Relaxed point defects in RbBiO3 (R-3)

Each is one defect in a periodic cell, named by the atoms that it adds and removes. Nearby atoms may have rearranged, and its site needn't be the most stable one. Unless it was free, the lattice is the bulk crystal's, which may come from another functional.

One interstitial Bi atom (Bi13O36Rb12, charge +2, atomic moments summing to 0.8 μB), loosely relaxed in r2SCAN:
61
Lattice="-2.8682 -8.2797 6.4512 -8.6045 1.6559 6.4512 -8.6045 -1.6559 -6.4512" pbc="T T T"
Rb -8.538 -1.915 -3.769
Rb -9.044 -5.042 -2.54
O -10.003 -7.256 -1.456
O -11.874 -4.956 -1.381
O -7.031 -1.719 -1.269
O -9.724 -2.817 -1.221
O -12.643 -2.096 -1.092
Bi -11.559 -6.665 -0.151
Bi -5.823 -3.11 -0.235
Bi -11.376 -3.385 -0.048
Bi -2.89 -1.569 0.091
Bi -8.709 -1.495 0.095
Bi -14.275 -1.661 0.159
O -7.654 -6.875 1.013
O -5.556 -4.794 1.007
O -10.46 -8.044 1.064
O -13.364 -6.713 1.059
O -10.774 -5.068 1.077
O -7.402 -2.708 1.196
O -4.607 -2.039 1.211
O -2.271 0.152 1.216
O -13.164 -3.229 1.311
O -10.39 -2.094 1.299
O -13.845 0.079 1.276
O -8.381 0.147 1.408
O -15.752 -2.501 1.674
Rb -3.225 -4.921 2.49
Bi -14.728 -4.257 2.472
Rb -8.455 -4.774 2.623
Rb -5.949 -0.098 2.68
Rb -11.366 0.137 2.68
Rb -11.604 -6.651 3.187
Rb -14.607 -8.36 3.724
Rb -8.47 -8.156 3.678
Rb -11.417 -3.104 3.809
Rb -5.758 -3.245 3.889
O -14.87 -3.215 4.802
O -15.614 -6.112 5.004
O -4.236 -6.123 5.062
O -12.664 -1.108 5.135
O -17.636 -8.405 5.196
O -6.271 -8.262 5.218
O -7.101 -5.33 5.216
O -12.697 -5.172 5.209
O -9.822 -0.363 5.299
O -12.286 -8.157 5.374
O -9.897 -6.313 5.357
O -9.269 -3.384 5.446
O -6.936 -1.242 5.431
Bi -17.29 -6.641 6.288
Bi -14.509 -4.831 6.274
Bi -5.826 -6.569 6.378
Bi -8.676 -1.688 6.524
Bi -11.649 -6.486 6.572
Bi -8.69 -5.06 6.595
O -7.501 -6.389 7.699
O -13.348 -5.957 7.695
O -10.388 -5.285 7.822
O -7.91 -3.36 7.791
O -10.257 -1.171 7.833
Rb -11.459 -6.52 10.344

Bi in place of one O atom (Bi13O35Rb12, charge +1), loosely relaxed in r2SCAN:
60
Lattice="-2.8682 -8.2797 6.4512 -8.6045 1.6559 6.4512 -8.6045 -1.6559 -6.4512" pbc="T T T"
Rb -8.237 -1.532 -3.77
Bi -11.622 -3.267 -2.831
O -9.91 -2.674 -1.877
O -12.736 -1.906 -1.513
O -12.019 -4.967 -1.373
O -6.728 -1.898 -1.317
O -9.784 -6.769 -1.216
Bi -5.665 -3.205 -0.126
Bi -14.357 -1.507 -0.065
Bi -8.597 -1.602 0.024
Bi -11.5 -6.555 0.06
Bi -2.757 -1.733 0.115
Bi -11.437 -3.198 0.323
O -7.329 -2.885 1.144
O -16.076 -1.899 1.132
O -13.748 0.176 1.114
O -10.225 -7.766 1.229
O -7.486 -6.828 1.212
O -5.129 -4.81 1.184
O -8.313 0.225 1.242
O -13.16 -7.084 1.331
O -13.236 -2.588 1.326
O -4.517 -1.982 1.268
O -11.324 -5.036 1.472
O -2.324 -0.102 1.477
O -10.001 -2.248 1.613
Rb -8.79 -4.843 2.591
Rb -11.43 -0.081 2.647
Rb -5.981 0.082 2.636
Rb -14.108 -4.846 2.673
Rb -2.962 -5.077 2.825
Rb -6.004 -3.471 3.723
Rb -16.975 -3.318 3.686
Rb -8.312 -8.058 3.799
Rb -14.091 -8.022 3.875
Rb -11.411 -3.339 3.975
O -14.689 -3.284 5.137
O -17.811 -8.156 5.154
O -15.472 -6.111 5.213
O -12.483 -1.251 5.241
O -6.821 -1.257 5.18
O -6.011 -8.356 5.308
O -3.986 -6.239 5.306
O -12.695 -5.524 5.253
O -6.893 -5.535 5.269
O -8.983 -3.402 5.267
O -9.749 -0.49 5.253
O -9.752 -6.247 5.407
Bi -17.214 -6.476 6.356
Bi -8.489 -1.681 6.43
Bi -14.365 -4.836 6.535
Bi -5.655 -6.708 6.557
Bi -8.434 -4.971 6.594
Bi -11.407 -6.293 6.703
O -7.818 -3.261 7.689
O -7.333 -6.301 7.82
O -10.204 -1.367 7.796
O -13.132 -5.943 7.892
O -10.132 -5.161 7.877
Rb -11.621 -6.667 10.342

Bi in place of one O atom (Bi13O35Rb12, charge +2, atomic moments summing to 0.8 μB), loosely relaxed in r2SCAN:
60
Lattice="-2.8682 -8.2797 6.4512 -8.6045 1.6559 6.4512 -8.6045 -1.6559 -6.4512" pbc="T T T"
Rb -8.277 -1.714 -3.777
Bi -11.443 -3.256 -3.08
O -11.767 -4.88 -1.605
O -12.616 -2.072 -1.638
O -9.913 -7.021 -1.338
O -7.31 -2.214 -1.106
Bi -11.561 -6.599 -0.084
Bi -14.267 -1.64 -0.095
Bi -11.169 -3.192 0.04
Bi -5.772 -3.353 0.06
Bi -2.663 -1.677 0.119
Bi -8.419 -1.415 0.473
O -10.453 -7.94 1.115
O -13.327 -6.881 1.098
O -12.882 -2.659 1.105
O -7.633 -7.017 1.227
O -11.156 -4.996 1.185
O -15.845 -2.177 1.238
O -13.884 0.038 1.16
O -5.432 -5.027 1.363
O -2.264 0.037 1.357
O -7.085 -2.54 1.614
O -9.968 -2.146 1.605
O -4.113 -2.105 1.769
Rb -14.114 -4.678 2.54
Rb -8.687 -4.871 2.625
Rb -11.544 -0.051 2.651
Rb -5.875 0.03 2.758
Rb -14.281 -7.896 3.663
Rb -17.043 -3.616 3.703
Rb -8.496 -8.236 3.852
Rb -5.83 -3.594 3.902
Rb -11.432 -3.249 3.946
O -17.785 -8.325 5.134
O -4.173 -6.109 5.097
O -7.116 -5.615 5.119
O -12.849 -5.352 5.142
O -9.896 -6.275 5.152
O -15.66 -6.148 5.165
O -9.033 -3.378 5.214
O -14.869 -3.327 5.246
O -6.752 -1.378 5.199
O -6.075 -8.383 5.262
O -9.662 -0.473 5.286
O -12.57 -1.181 5.44
O -12.215 -8.423 5.492
Bi -11.608 -6.522 6.346
Bi -17.336 -6.622 6.359
Bi -5.785 -6.638 6.403
Bi -8.435 -1.761 6.445
Bi -8.659 -5.061 6.472
Bi -14.499 -4.983 6.52
O -10.435 -5.203 7.555
O -7.484 -6.397 7.655
O -13.251 -6.243 7.675
O -7.945 -3.429 7.668
O -10.907 -7.906 7.813
O -10.073 -1.243 7.854
Rb -11.595 -3.419 9.052
Rb -11.618 -6.586 10.242
